Relaxed structures from a DFT study of the aqueous cleavage of the Si-H bond of SiH2(GeH3)-H (a cluster model of SiGe) by OH⁻; 3 further explicit waters

They can include metastable forms and fragments. Learned potentials proposed many of the starting structures.

The reactants' complex (1 Ge, 13 H, 4 O and 1 Si atoms, charge -1, singlet), relaxed in B3LYP-D4 in a continuum of water:
19
pbc="F F F"
Ge 0.208 1.113 1.646
Si -1.527 1.99 0.257
H -1.9 1.045 -0.822
O -1.793 -2.022 0.189
O 1.089 0.805 -2.206
O 0.208 -1.53 -1.421
O 2.152 -2.059 0.25
H -0.173 -0.266 2.22
H 1.535 0.964 0.874
H 0.458 2.068 2.833
H -2.732 2.261 1.086
H -1.085 3.27 -0.356
H -1.524 -1.606 1.021
H 1.493 1.176 -1.408
H 0.74 -0.104 -1.912
H -1.023 -1.834 -0.449
H 0.231 -2.166 -2.151
H 2.243 -1.24 0.759
H 1.402 -1.864 -0.409

The products' complex (1 Ge, 13 H, 4 O and 1 Si atoms, charge -1, singlet), relaxed in B3LYP-D4 in a continuum of water:
19
pbc="F F F"
Ge 2.235 -0.579 -1.068
Si -0.11 -1.057 -1.289
H 1.23 -0.566 3.325
O -3.007 1.307 -1.358
O -1.764 -0.974 2.039
O 0.17 2.039 0.715
O -1.01 -0.105 -0.349
H 3.114 -1.408 -2.04
H 2.768 -0.869 0.357
H 2.557 0.911 -1.351
H -0.28 -2.512 -0.979
H -0.44 -0.915 -2.744
H -2.735 2.23 -1.254
H -0.982 -0.854 2.598
H -1.471 -0.655 1.135
H -2.243 0.775 -0.984
H 1.212 -0.134 2.698
H -0.258 1.234 0.303
H 1.012 2.131 0.246

An intermediate (1 Ge, 13 H, 4 O and 1 Si atoms, charge -1, singlet), relaxed in B3LYP-D4 in a continuum of water:
19
pbc="F F F"
Ge 3.763 -0.494 -0.17
Si 1.255 0.257 -0.679
H 1.444 -0.368 -2.016
O -2.199 -1.45 -1.038
O -3.38 -0.792 1.47
O -0.474 0.715 -0.955
O -1.863 1.476 1.226
H 4.129 -2.035 -0.223
H 4.914 0.058 -1.109
H 4.41 -0.143 1.234
H 1.738 1.653 -0.495
H 0.857 -0.564 0.493
H -2.678 -1.319 -0.193
H -4.311 -0.531 1.403
H -2.874 0.06 1.458
H -1.577 -0.684 -1.068
H -1.219 1.601 1.939
H -1.321 1.237 0.425
H -0.615 1.323 -1.699

An intermediate (1 Ge, 13 H, 4 O and 1 Si atoms, charge -1, singlet), relaxed in B3LYP-D4 in a continuum of water:
19
pbc="F F F"
Ge 0.493 -1.466 -1.605
Si 1.748 0.465 -0.945
H -0.887 1.644 0.919
O 0.966 -1.09 2.446
O 1.342 1.001 0.563
O -1.71 -0.59 1.713
O -1.89 1.777 -1.391
H -1.023 -1.183 -1.693
H 0.684 -2.636 -0.615
H 0.948 -1.958 -2.999
H 3.192 0.112 -0.911
H 1.562 1.53 -1.971
H 1.277 -0.371 1.857
H 0.342 1.306 0.714
H -1.498 1.726 -0.471
H -1.427 0.322 1.397
H -2.343 -0.415 2.426
H -0.006 -1.054 2.308
H -1.768 0.881 -1.742
